Relaxed structures: R-3m RbSmSe2(10-14) on I-43m Li3NbO4(110)

4 cells of RbSmSe2(10-14) on 3 of Li3NbO4(110), with [1-210] along [001]; the film is strained by −2.5% and −5.0% in the plane and +1.5% along its normal. The learned potential PET-MAD placed the film on the substrate, for up to three pairs of terminations. DFT then relaxed up to 6 Å on each side of the interface, with the rest of the substrate held and the rest of the film rigid, and the same atoms of each slab alone.

The strained slab of R-3m RbSmSe2(10-14) alone (24 Rb, 48 Se and 24 Sm atoms), relaxed in r2SCAN+rVV10:
96
Lattice="4.8263 6.8254 0 -16.892 6.8254 0 0 0 30.24" pbc="T T F"
Rb 1.671 2.416 6.813
Rb -7.981 4.123 6.813
Rb 4.084 5.829 6.813
Rb -5.568 7.535 6.813
Se -1.617 2.182 6.866
Se 0.796 5.594 6.866
Se -8.857 7.301 6.866
Se -6.443 10.713 6.866
Se -4.747 4.395 7.411
Sm -1.899 4.94 7.408
Se -14.4 6.101 7.411
Sm -11.552 6.647 7.408
Se -2.334 7.807 7.411
Sm 0.514 8.353 7.408
Se -11.987 9.514 7.411
Sm -9.138 10.059 7.408
Se -1.898 4.939 10.215
Se -11.55 6.645 10.215
Se 0.515 8.352 10.215
Se -9.137 10.058 10.215
Rb -1.062 1.79 10.295
Sm -4.748 4.394 10.348
Rb 1.351 5.203 10.295
Sm -14.4 6.101 10.348
Rb -8.301 6.91 10.295
Sm -2.334 7.807 10.348
Sm -11.987 9.514 10.348
Rb -5.888 10.322 10.295
Se -7.523 3.799 10.562
Se -5.11 7.212 10.562
Se -14.762 8.918 10.562
Se -12.349 12.331 10.562
Se -4.678 4.315 13.31
Se -14.331 6.021 13.31
Se -2.265 7.727 13.31
Se -11.918 9.434 13.31
Sm -7.407 3.736 13.523
Rb -1.378 4.588 13.525
Rb -11.03 6.294 13.525
Sm -4.994 7.148 13.523
Rb 1.035 8.001 13.525
Sm -14.647 8.855 13.523
Rb -8.617 9.707 13.525
Sm -12.233 12.268 13.523
Se -0.488 1.448 13.74
Se 1.925 4.861 13.74
Se -7.727 6.567 13.74
Se -5.314 9.98 13.74
Se -7.414 3.69 16.504
Se -5.001 7.103 16.504
Se -14.654 8.809 16.504
Se -12.241 12.222 16.504
Sm -0.491 1.404 16.717
Rb -4.114 3.963 16.719
Sm 1.923 4.817 16.717
Rb -13.767 5.67 16.719
Sm -7.73 6.524 16.717
Rb -1.701 7.376 16.719
Rb -11.353 9.082 16.719
Sm -5.317 9.936 16.717
Se -0.811 4.236 16.934
Se -10.463 5.942 16.934
Se 1.602 7.649 16.934
Se -8.05 9.355 16.934
Se -0.401 1.357 19.619
Se 2.012 4.769 19.619
Se -7.64 6.476 19.619
Se -5.227 9.889 19.619
Sm -0.724 4.15 19.845
Sm -10.376 5.856 19.845
Sm 1.69 7.563 19.845
Sm -7.963 9.269 19.845
Rb -6.824 3.339 19.912
Rb -4.411 6.752 19.912
Rb -14.063 8.458 19.912
Rb -11.65 11.871 19.912
Se -3.538 3.577 19.975
Se -1.125 6.989 19.975
Se -10.778 8.696 19.975
Se -8.365 12.108 19.975
Sm -3.541 3.58 22.734
Se -0.73 4.149 22.733
Se -10.383 5.856 22.733
Sm -1.128 6.993 22.734
Se 1.683 7.562 22.733
Sm -10.781 8.699 22.734
Se -7.97 9.269 22.733
Sm -8.367 12.112 22.734
Rb 0.13 0.982 23.341
Se -6.189 2.893 23.283
Rb 2.543 4.394 23.341
Rb -7.109 6.101 23.341
Se -3.775 6.305 23.283
Se -13.428 8.012 23.283
Rb -4.696 9.514 23.341
Se -11.015 11.424 23.283

The interface (108 Li, 36 Nb, 144 O, 24 Rb, 48 Se and 24 Sm atoms), relaxed in r2SCAN+rVV10:
384
Lattice="4.8263 6.8254 0 -16.892 6.8254 0 0 0 50.4" pbc="T T F"
O -9.047 4.888 7.248
O -1.808 4.888 7.248
O -11.262 6.815 7.202
O -4.023 6.815 7.202
O 3.216 6.815 7.202
O -11.46 11.713 7.248
Li -0.569 1.458 7.348
Li -10.221 8.284 7.348
Li -2.982 8.284 7.348
Li -2.768 3.32 7.463
Li -12.42 10.146 7.463
Li -5.181 10.146 7.463
Nb -10.268 5.742 8.296
Nb -3.029 5.742 8.296
Nb -12.681 12.568 8.296
O -1.674 2.392 8.598
O -4.08 4.171 8.585
Li -7.783 4.406 8.622
Li -0.544 4.406 8.622
Li -12.5 7.381 8.596
Li -5.261 7.381 8.596
Li 1.978 7.381 8.596
O -11.327 9.217 8.598
O -4.087 9.217 8.598
O -13.733 10.997 8.585
O -6.493 10.997 8.585
Li -10.196 11.232 8.622
O -16.283 7.637 8.701
O -9.044 7.637 8.701
O -1.804 7.637 8.701
O -13.852 5.96 8.755
O -6.612 5.96 8.755
O 0.627 5.96 8.755
Li -5.262 2.725 8.924
Li -14.914 9.55 8.924
Li -7.675 9.55 8.924
O -6.665 3.329 10.046
O 0.575 3.329 10.046
Li -5.417 4.974 10.025
Li 1.823 4.974 10.025
Nb -14.819 6.806 10.046
Nb -7.58 6.806 10.046
Nb -0.34 6.806 10.046
O -9.078 10.154 10.046
Li -7.83 11.799 10.025
Nb -0.649 1.885 10.109
Li -3.123 3.282 10.132
O -9.052 5.27 10.068
O -1.812 5.27 10.068
O -11.266 6.784 10.053
O -4.027 6.784 10.053
O 3.213 6.784 10.053
O -13.894 8.459 10.07
O -6.655 8.459 10.07
O 0.585 8.459 10.07
Nb -10.302 8.711 10.109
Nb -3.062 8.711 10.109
Li -12.775 10.108 10.132
Li -5.536 10.108 10.132
O -11.465 12.095 10.068
O 0.531 0.796 11.428
O -9.121 7.622 11.428
O -1.882 7.622 11.428
O -1.764 2.506 11.478
Li -5.327 2.681 11.534
O -4.162 4.331 11.525
O -13.952 6.028 11.531
O -6.712 6.028 11.531
O 0.527 6.028 11.531
O -11.416 9.332 11.478
O -4.177 9.332 11.478
Li -14.979 9.507 11.534
Li -7.74 9.507 11.534
O -13.815 11.157 11.525
O -6.575 11.157 11.525
Li -7.74 4.287 11.686
Li -0.5 4.287 11.686
Nb -10.335 5.862 11.725
Nb -3.096 5.862 11.725
Nb 4.143 5.862 11.725
Li -12.744 7.734 11.701
Li -5.505 7.734 11.701
Li 1.735 7.734 11.701
Li -10.153 11.112 11.686
Li -2.925 3.306 12.932
O -9.086 5.163 12.944
Li -5.561 5.17 12.932
O -1.847 5.163 12.944
Li 1.679 5.17 12.932
O -11.409 6.805 12.944
O -4.17 6.805 12.944
O 3.07 6.805 12.944
Li -12.577 10.132 12.932
Li -5.338 10.132 12.932
O -11.499 11.988 12.944
Li -7.974 11.995 12.932
O -4.26 1.75 13.095
Li -0.734 1.757 13.108
O -6.583 3.392 13.095
O 0.657 3.392 13.095
Li -14.99 6.719 13.108
Li -7.751 6.719 13.108
Li -0.512 6.719 13.108
O -13.912 8.575 13.095
Li -10.387 8.583 13.108
O -6.673 8.575 13.095
Li -3.147 8.583 13.108
O -8.996 10.218 13.095
Nb -5.507 2.45 14.308
Nb 1.733 2.45 14.308
Nb -7.92 9.276 14.308
Li -7.895 4.345 14.361
Li -0.655 4.345 14.361
Li -12.577 7.656 14.361
Li -5.338 7.656 14.361
Li 1.902 7.656 14.361
Li -10.308 11.17 14.361
O 0.657 0.929 14.517
Li -10.164 6.102 14.546
Li -2.925 6.102 14.546
Li 4.315 6.102 14.546
O -8.996 7.754 14.517
O -1.756 7.754 14.517
O -1.88 2.591 14.553
O -4.276 4.191 14.627
O 2.963 4.191 14.627
O -13.822 5.917 14.553
O -6.583 5.917 14.553
O 0.657 5.917 14.553
O -11.532 9.417 14.553
O -4.293 9.417 14.553
O -6.689 11.016 14.627
Li -0.655 1.549 15.975
O -4.276 1.856 15.975
O -6.477 3.413 15.975
Nb -2.785 3.413 15.975
O 0.762 3.413 15.975
O -9.119 5.055 15.975
O -1.88 5.055 15.975
Nb -12.746 5.338 15.975
Nb -5.507 5.338 15.975
Nb 1.733 5.338 15.975
Li -15.213 6.724 15.975
O -11.499 6.738 15.975
Li -7.974 6.724 15.975
O -4.26 6.738 15.975
Li -0.734 6.724 15.975
O 2.98 6.738 15.975
Li -10.308 8.374 15.975
Li -3.069 8.374 15.975
O -13.929 8.682 15.975
O -6.689 8.682 15.975
Nb -12.437 10.238 15.975
O -8.89 10.238 15.975
Nb -5.198 10.238 15.975
O -11.532 11.881 15.975
O -4.276 4.191 17.323
O 2.963 4.191 17.323
O -6.689 11.016 17.323
O 0.657 0.929 17.433
O -1.88 2.591 17.398
O -13.822 5.917 17.398
O -6.583 5.917 17.398
O 0.657 5.917 17.398
Li -10.164 6.102 17.405
Li -2.925 6.102 17.405
Li 4.315 6.102 17.405
O -8.996 7.754 17.433
O -1.756 7.754 17.433
O -11.532 9.417 17.398
O -4.293 9.417 17.398
Nb -5.507 2.45 17.642
Nb 1.733 2.45 17.642
Li -7.895 4.345 17.589
Li -0.655 4.345 17.589
Li -12.577 7.656 17.589
Li -5.338 7.656 17.589
Li 1.902 7.656 17.589
Nb -7.92 9.276 17.642
Li -10.308 11.17 17.589
Li -0.734 1.757 18.843
Li -14.99 6.719 18.843
Li -7.751 6.719 18.843
Li -0.512 6.719 18.843
Li -10.387 8.583 18.843
Li -3.147 8.583 18.843
O -4.26 1.75 18.855
O -6.583 3.392 18.855
O 0.657 3.392 18.855
O -13.912 8.575 18.855
O -6.673 8.575 18.855
O -8.996 10.218 18.855
Li -2.925 3.306 19.019
O -9.086 5.163 19.006
Li -5.561 5.17 19.019
O -1.847 5.163 19.006
Li 1.679 5.17 19.019
O -11.409 6.805 19.006
O -4.17 6.805 19.006
O 3.07 6.805 19.006
Li -12.577 10.132 19.019
Li -5.338 10.132 19.019
O -11.499 11.988 19.006
Li -7.974 11.995 19.019
Nb -10.328 5.862 20.22
Nb -3.094 5.866 20.22
Nb 4.147 5.869 20.219
Li -12.738 7.745 20.248
Li -7.737 4.255 20.274
Li -0.513 4.288 20.285
Li -5.497 7.734 20.271
Li 1.732 7.739 20.263
Li -10.164 11.089 20.269
Li -5.321 2.679 20.425
O -4.159 4.332 20.433
O -13.952 6.028 20.422
O -6.733 6.025 20.434
O 0.53 6.033 20.432
Li -14.983 9.519 20.432
Li -7.731 9.499 20.437
O -13.809 11.161 20.423
O -6.573 11.161 20.439
O 0.535 0.794 20.522
O -1.755 2.498 20.496
O -9.139 7.609 20.542
O -1.879 7.619 20.514
O -11.411 9.315 20.499
O -4.167 9.324 20.47
Li -3.125 3.258 21.847
Li -12.762 10.116 21.825
Nb -0.64 1.892 21.874
O -6.658 3.33 21.896
O 0.599 3.32 21.927
Li -5.463 4.963 21.899
Li 1.806 5.002 21.905
O -9.088 5.262 21.916
O -1.801 5.258 21.862
Nb -14.823 6.813 21.906
O -11.294 6.774 21.92
Nb -7.601 6.796 21.925
O -4.034 6.778 21.885
Nb -0.344 6.816 21.92
O 3.208 6.783 21.913
O -13.892 8.464 21.916
O -6.678 8.45 21.91
O 0.588 8.461 21.882
Nb -10.305 8.712 21.895
Nb -3.052 8.714 21.858
O -9.074 10.147 21.918
Li -5.505 10.086 21.869
Li -7.881 11.801 21.875
O -11.469 12.078 21.867
Li -5.28 2.687 23.081
Li -7.69 9.526 23.104
Li -14.9 9.558 23.112
O -6.635 5.934 23.201
O -13.858 5.952 23.187
O 0.638 5.972 23.203
O -16.3 7.59 23.216
O -1.808 7.662 23.227
Li -12.563 7.492 23.315
O -9.076 7.625 23.257
O -4.123 9.264 23.317
O -13.719 11.047 23.324
Li -10.177 11.201 23.276
O -1.63 2.39 23.397
O -4.056 4.108 23.395
Li -7.785 4.394 23.418
Li -0.498 4.408 23.36
Li -5.293 7.393 23.367
Li 1.96 7.448 23.391
O -11.34 9.236 23.384
O -6.503 10.998 23.388
Nb -3.046 5.694 23.581
Nb -10.376 5.765 23.604
Nb -12.666 12.575 23.598
Li -12.483 10.189 24.63
O -11.407 11.759 24.607
Li -0.411 1.449 24.721
Li -2.589 3.316 24.724
O -1.766 4.993 24.682
O -4.048 6.743 24.666
O -11.364 6.827 24.699
Li -3.113 8.309 24.664
Li -5.097 10.136 24.661
O -9.101 5.037 24.799
O 3.207 6.802 24.818
Li -10.15 8.26 24.773
Se -15.897 7.609 26.826
Se -3.83 9.179 26.888
Se -13.475 10.671 27.007
Sm -8.957 5.216 27.094
Se -6.212 5.715 27.114
Sm 3.09 6.705 27.113
Rb -12.643 7.5 27.096
Rb -10.178 11.299 27.078
Rb -5.403 2.578 27.186
Rb -2.947 5.968 27.154
Se -2.172 2.784 27.345
Se -9.366 8.107 27.338
Sm 0.656 3.461 27.507
Se 0.28 6.274 27.489
Se -6.935 11.253 27.457
Sm -6.508 8.44 27.56
Se -8.957 5.132 30.147
Se 3.133 6.797 30.159
Se 0.694 3.376 30.284
Rb -15.368 7.061 30.31
Se -6.533 8.491 30.329
Sm -2.142 2.793 30.386
Rb -5.73 5.35 30.44
Sm 0.319 6.254 30.404
Sm -9.393 7.942 30.397
Rb -3.286 8.801 30.35
Rb -12.937 10.491 30.385
Sm -6.915 11.37 30.377
Se -4.918 2.243 30.615
Se -2.492 5.642 30.619
Se -12.166 7.363 30.603
Se -9.727 10.779 30.613
Se -2.084 2.769 33.354
Se 0.329 6.182 33.354
Se -9.324 7.888 33.354
Se -6.911 11.301 33.354
Sm -4.813 2.19 33.567
Rb 1.216 3.042 33.569
Rb -8.436 4.749 33.569
Sm -2.4 5.603 33.567
Rb 3.629 6.455 33.569
Sm -12.053 7.309 33.567
Rb -6.023 8.161 33.569
Sm -9.639 10.722 33.567
Se -5.133 5.022 33.784
Se -14.786 6.728 33.784
Se -2.72 8.434 33.784
Se -12.373 10.141 33.784
Se -4.82 2.144 36.548
Se -2.407 5.557 36.548
Se -12.06 7.263 36.548
Se -9.647 10.676 36.548
Rb -1.52 2.417 36.763
Sm -5.136 4.978 36.761
Rb 0.893 5.83 36.763
Sm -14.788 6.684 36.761
Rb -8.759 7.537 36.763
Sm -2.723 8.39 36.761
Sm -12.375 10.097 36.761
Rb -6.346 10.949 36.763
Se 1.783 2.69 36.978
Se -7.869 4.397 36.978
Se 4.196 6.103 36.978
Se -5.456 7.809 36.978
Se -5.046 4.93 39.663
Se -14.699 6.637 39.663
Se -2.633 8.343 39.663
Se -12.286 10.049 39.663
Sm -7.782 4.311 39.889
Sm -5.369 7.723 39.889
Sm -15.022 9.43 39.889
Sm -12.608 12.842 39.889
Rb -4.23 1.793 39.956
Se -0.944 2.031 40.019
Rb -1.817 5.206 39.956
Se 1.469 5.444 40.019
Rb -11.47 6.912 39.956
Se -8.184 7.15 40.019
Rb -9.056 10.325 39.956
Se -5.771 10.563 40.019
Sm -0.947 2.034 42.778
Se -7.789 4.31 42.777
Sm 1.466 5.447 42.778
Sm -8.187 7.153 42.778
Se -5.376 7.723 42.777
Se -15.028 9.429 42.777
Sm -5.773 10.566 42.778
Se -12.615 12.842 42.777
Se -1.181 4.76 43.327
Se -10.834 6.466 43.327
Se 1.232 8.172 43.327
Se -8.421 9.879 43.327
Rb -4.515 4.555 43.385
Rb -14.168 6.261 43.385
Rb -2.102 7.968 43.385
Rb -11.755 9.674 43.385
